Relaxed surfaces of GaV2Mn3 (P-3m1)

Miller indices refer to the conventional cell with roughly a = 4.2 Å, c = 5.2 Å. A slab's termination, or an adsorbate's site, needn't be the most stable one. Unless it was free, the lattice is the bulk crystal's, which may come from another functional.

A (10-12) slab (5 Ga, 15 Mn and 10 V atoms, net moment 25.6 μB), relaxed in r2SCAN:
30
Lattice="4.242 0 0 0 9.0048 0 0 0 23.1623" pbc="T T F"
V 0 0.038 7.333
Mn 2.121 1.491 7.292
V 0 5.956 7.264
Ga 0 3.007 7.374
Mn 2.121 4.552 7.388
Mn 2.121 7.484 7.351
V 2.121 2.977 9.389
Mn 0 7.489 9.383
Ga 2.121 0.001 9.49
Mn 0 1.506 9.503
Mn 0 4.544 9.462
V 2.121 6.049 9.495
Mn 2.121 4.488 11.509
V 0 8.991 11.549
Mn 2.121 1.517 11.581
V 0 3.049 11.613
Ga 0 6.02 11.581
Mn 2.121 7.551 11.653
Mn 0 1.529 13.659
Ga 2.121 3.034 13.672
V 2.121 5.99 13.667
Mn 0 7.495 13.7
V 2.121 0.058 13.773
Mn 0 4.551 13.779
Ga 0 0.028 15.788
V 0 2.997 15.829
Mn 2.121 4.556 15.811
Mn 2.121 7.488 15.774
Mn 2.121 1.544 15.871
V 0 6.083 15.898

A (01-11) slab (4 Ga, 12 Mn and 8 V atoms, net moment 19.7 μB), relaxed in r2SCAN with the first 12 atoms held:
24
Lattice="4.242 0 0 -2.121 6.3718 0 0 0 25.1326" pbc="T T F"
Mn 2.121 4.292 10.282
Mn 0 6.363 10.319
Mn 0 2.062 10.357
V 2.121 2.154 11.791
Ga 0 4.236 11.82
V 2.121 6.318 11.849
Mn 2.121 0.039 13.283
Mn 0 2.109 13.321
Mn 2.121 4.18 13.358
V 0 4.272 14.792
Ga 2.121 6.354 14.822
V 2.121 2.065 14.851
Mn 0 2.12 7.239
Mn 2.121 4.277 7.281
Mn 0 6.315 7.274
V 0 0.046 8.771
Ga 2.121 2.118 8.813
V 0 4.185 8.809
Mn 0 2.152 16.27
Mn 2.121 4.263 16.399
Mn 0 6.279 16.43
V 0 0.171 17.846
Ga 2.121 2.111 17.834
V 0 4.029 17.861

A (0001) slab (4 Ga, 12 Mn and 8 V atoms, net moment 19.6 μB), relaxed in r2SCAN:
24
Lattice="4.242 0 0 0 7.3473 0 0 0 24.9723" pbc="T T F"
Ga 0 7.34 7.484
Mn 2.121 1.307 8.197
Mn 0 4.804 8.162
V 2.121 6.181 8.887
V 0 2.385 9.02
Mn 2.121 3.686 9.749
Mn 0 7.338 9.989
V 2.121 1.224 10.83
V 0 4.895 10.781
Mn 2.121 6.132 11.546
Mn 0 2.441 11.56
Ga 2.121 3.684 12.401
Ga 0 7.337 12.571
Mn 2.121 1.233 13.413
Mn 0 4.889 13.426
V 0 2.449 14.142
V 2.121 6.126 14.191
Mn 2.121 3.683 14.984
Mn 0 7.335 15.223
V 2.121 1.289 15.952
V 0 4.839 16.085
Mn 0 2.366 16.775
Mn 2.121 6.217 16.81
Ga 2.121 3.681 17.488

A (10-13) slab (14 Ga, 42 Mn and 28 V atoms, net moment 71.1 μB), relaxed in r2SCAN:
84
Lattice="8.4839 0 0 2.121 12.1887 0 0 0 25.5438" pbc="T T F"
Ga 8.485 0.142 7.415
Mn 2.258 1.471 7.569
Mn 6.224 1.462 7.572
V 8.478 2.888 7.694
V 4.246 3.077 7.741
Mn 2.092 4.437 8.09
Mn 6.391 4.435 8.1
V 4.246 5.996 8.334
V 8.479 5.955 8.323
Mn 2.116 7.386 8.572
Mn 6.368 7.398 8.565
Ga 4.243 8.865 8.897
Ga 8.483 8.868 8.914
Mn 6.363 10.439 9.076
Mn 2.122 10.364 9.162
V 4.187 11.776 9.291
V 8.539 11.771 9.296
Mn 4.242 1.07 9.499
Mn 8.481 1.144 9.703
V 2.13 2.606 9.921
V 6.352 2.6 9.932
Mn 8.482 4.032 10.066
Mn 4.243 4.06 10.069
Ga 2.118 5.53 10.46
Ga 6.365 5.528 10.464
Mn 4.246 7.014 10.729
Mn 8.48 7.012 10.731
V 2.12 8.476 10.882
V 6.364 8.491 10.857
Mn 4.241 9.998 11.213
Mn 8.485 10.009 11.241
V 2.121 11.475 11.523
V 6.364 11.488 11.479
Mn 2.123 0.718 11.654
Mn 6.362 0.715 11.679
Ga 4.242 2.199 11.926
Ga 8.482 2.231 12.012
Mn 2.127 3.711 12.306
Mn 6.356 3.702 12.326
V 8.481 5.147 12.47
V 4.245 5.154 12.47
Mn 2.121 6.657 12.772
Mn 6.363 6.657 12.772
V 4.245 8.167 13.074
V 8.481 8.161 13.074
Mn 2.115 9.603 13.238
Mn 6.37 9.613 13.218
Ga 4.243 11.084 13.532
Ga 8.484 11.115 13.617
Mn 4.243 0.411 13.865
Mn 8.482 0.407 13.889
V 2.121 1.839 14.021
V 6.362 1.827 14.065
Mn 4.241 3.306 14.303
Mn 8.485 3.316 14.331
V 2.122 4.839 14.661
V 6.362 4.823 14.687
Mn 4.246 6.303 14.813
Mn 8.479 6.3 14.815
Ga 2.124 7.785 15.084
Ga 6.361 7.787 15.08
Mn 4.244 9.282 15.478
Mn 8.483 9.255 15.475
V 2.112 10.708 15.623
V 6.374 10.715 15.612
Mn 4.245 12.17 15.84
Mn 6.363 0.056 16.045
V 4.187 1.543 16.248
V 8.539 1.539 16.253
Mn 2.12 2.95 16.382
Mn 6.363 2.875 16.468
Ga 4.243 4.446 16.63
Ga 8.482 4.45 16.647
Mn 2.126 5.929 16.971
Mn 6.358 5.917 16.979
V 8.48 7.318 17.21
V 4.247 7.359 17.221
Mn 6.335 8.879 17.444
Mn 2.15 8.878 17.454
V 8.48 10.237 17.803
V 4.248 10.427 17.85
Mn 10.468 11.844 17.975
Mn 6.502 11.853 17.972
Ga 2.12 0.984 18.129
